Relaxed crystal structures

NpOs2 (Fd-3m), relaxed in PBE:
{"group": "Fd-3m", "origin": 2, "cell": {"a": 7.535}, "sites": [["Np", "8a", 0.125, 0.125, 0.125], ["Os", "16d", 0.5, 0.5, 0.5]]}

NpOs2Si2 (I4/mmm), relaxed in PBE:
{"group": "I4/mmm", "cell": {"a": 4.162, "c": 9.718}, "sites": [["Np", "2a", 0, 0, 0], ["Os", "4d", 0, 0.5, 0.25], ["Si", "4e", 0, 0, 0.3741]]}

NpOsIr (Imma), relaxed in PBE:
{"group": "Imma", "cell": {"a": 5.38, "b": 5.198, "c": 7.699}, "sites": [["Np", "4e", 0, 0.25, 0.3742], ["Os", "4a", 0, 0, 0], ["Ir", "4d", 0.25, 0.25, 0.75]]}

NpOsGa (Imma), relaxed in PBE:
{"group": "Imma", "cell": {"a": 5.148, "b": 5.644, "c": 7.334}, "sites": [["Np", "4e", 0, 0.25, 0.3519], ["Os", "4a", 0, 0, 0], ["Ga", "4d", 0.25, 0.25, 0.75]]}

NpOsPt (P3m1), relaxed in PBE:
{"group": "P3m1", "cell": {"a": 5.373, "c": 8.838}, "sites": [["Np", "1b", "1/3", "2/3", 0.06], ["Np", "1b", "1/3", "2/3", 0.4303], ["Np", "1c", "2/3", "1/3", 0.562], ["Np", "1c", "2/3", "1/3", 0.9174], ["Pt", "1a", 0, 0, -0.012], ["Os", "1a", 0, 0, 0.5048], ["Pt", "3d", 0.8318, 0.1682, 0.2488], ["Os", "3d", 0.1719, 0.8281, 0.7431]]}

NpOsPd (P3m1), relaxed in PBE:
{"group": "P3m1", "cell": {"a": 5.359, "c": 8.836}, "sites": [["Np", "1b", "1/3", "2/3", 0.058], ["Np", "1b", "1/3", "2/3", 0.4314], ["Np", "1c", "2/3", "1/3", 0.5608], ["Np", "1c", "2/3", "1/3", 0.9133], ["Pd", "1a", 0, 0, -0.0092], ["Os", "1a", 0, 0, 0.5046], ["Pd", "3d", 0.8318, 0.1682, 0.2479], ["Os", "3d", 0.1713, 0.8287, 0.7423]]}

NpOsPt (R3m), relaxed in PBE:
{"group": "R3m", "cell": {"a": 5.364, "c": 26.617}, "sites": [["Np", "3a", 0, 0, 0.1875], ["Np", "3a", 0, 0, 0.319], ["Np", "3a", 0, 0, 0.6943], ["Np", "3a", 0, 0, 0.814], ["Pt", "3a", 0, 0, 0.0031], ["Os", "3a", 0, 0, 0.5007], ["Pt", "9b", 0.5, 0.5, 0.2511], ["Os", "9b", 0.4979, 0.5021, 0.7535]]}

NpOsPt (Cm), relaxed in PBE:
{"group": "Cm", "cell": {"a": 9.377, "b": 5.35, "c": 13.205, "beta": 90.31}, "sites": [["Np", "2a", 0.6667, 0, 0.041], ["Np", "2a", 0.668, 0, 0.3035], ["Np", "2a", -0.0019, 0, 0.3813], ["Np", "2a", -0.0028, 0, 0.6237], ["Np", "2a", 0.3343, 0, 0.7034], ["Np", "2a", 0.329, 0, 0.9528], ["Pt", "2a", -0.0075, 0, 0], ["Pt", "2a", 0.1662, 0, 0.1706], ["Pt", "4b", 0.9165, 0.2501, 0.1716], ["Os", "2a", 0.3339, 0, 0.3384], ["Os", "2a", 0.498, 0, 0.5017], ["Os", "4b", 0.2475, 0.2489, 0.5031], ["Os", "2a", 0.668, 0, 0.6667], ["Os", "2a", 0.8327, 0, 0.8264], ["Pt", "4b", 0.5801, 0.2494, 0.8323]]}

NpOsPt (Cm), relaxed in PBE:
{"group": "Cm", "cell": {"a": 9.4, "b": 5.355, "c": 13.536, "beta": 103.83}, "sites": [["Np", "2a", 0.3483, 0, 0.045], ["Np", "2a", 0.4371, 0, 0.2998], ["Np", "2a", 0.8013, 0, 0.3901], ["Np", "2a", 0.8799, 0, 0.6291], ["Np", "2a", 0.5724, 0, 0.7196], ["Np", "2a", 0.6596, 0, 0.9598], ["Pt", "2a", 0.0108, 0, 0.0073], ["Pt", "2a", 0.8943, 0, 0.1788], ["Pt", "4b", 0.6474, 0.2472, 0.1805], ["Os", "2a", 0.1204, 0, 0.3503], ["Os", "2a", 0.3459, 0, 0.5092], ["Os", "4b", 0.0876, 0.2579, 0.5085], ["Os", "2a", 0.2205, 0, 0.6705], ["Os", "2a", 0.1121, 0, 0.8339], ["Pt", "4b", 0.8659, 0.2498, 0.8377]]}

NpOsZn (R3m), relaxed in PBE:
{"group": "R3m", "cell": {"a": 5.41, "c": 25.681}, "sites": [["Np", "3a", 0, 0, 0.1875], ["Np", "3a", 0, 0, 0.33], ["Np", "3a", 0, 0, 0.7023], ["Np", "3a", 0, 0, 0.817], ["Zn", "3a", 0, 0, 0.0032], ["Os", "3a", 0, 0, 0.5059], ["Zn", "9b", 0.4977, 0.5023, 0.2574], ["Os", "9b", 0.4974, 0.5026, 0.7558]]}

Np3Os4Pt5 (R3m), relaxed in PBE:
{"group": "R3m", "cell": {"a": 5.31, "c": 26.762}, "sites": [["Np", "3a", 0, 0, -0.002], ["Np", "3a", 0, 0, 0.1509], ["Np", "3a", 0, 0, 0.8659], ["Os", "3a", 0, 0, 0.5095], ["Pt", "3a", 0, 0, 0.3413], ["Pt", "3a", 0, 0, 0.6731], ["Pt", "9b", 0.5012, 0.4988, 0.0936], ["Os", "9b", 0.4967, 0.5033, 0.924]]}
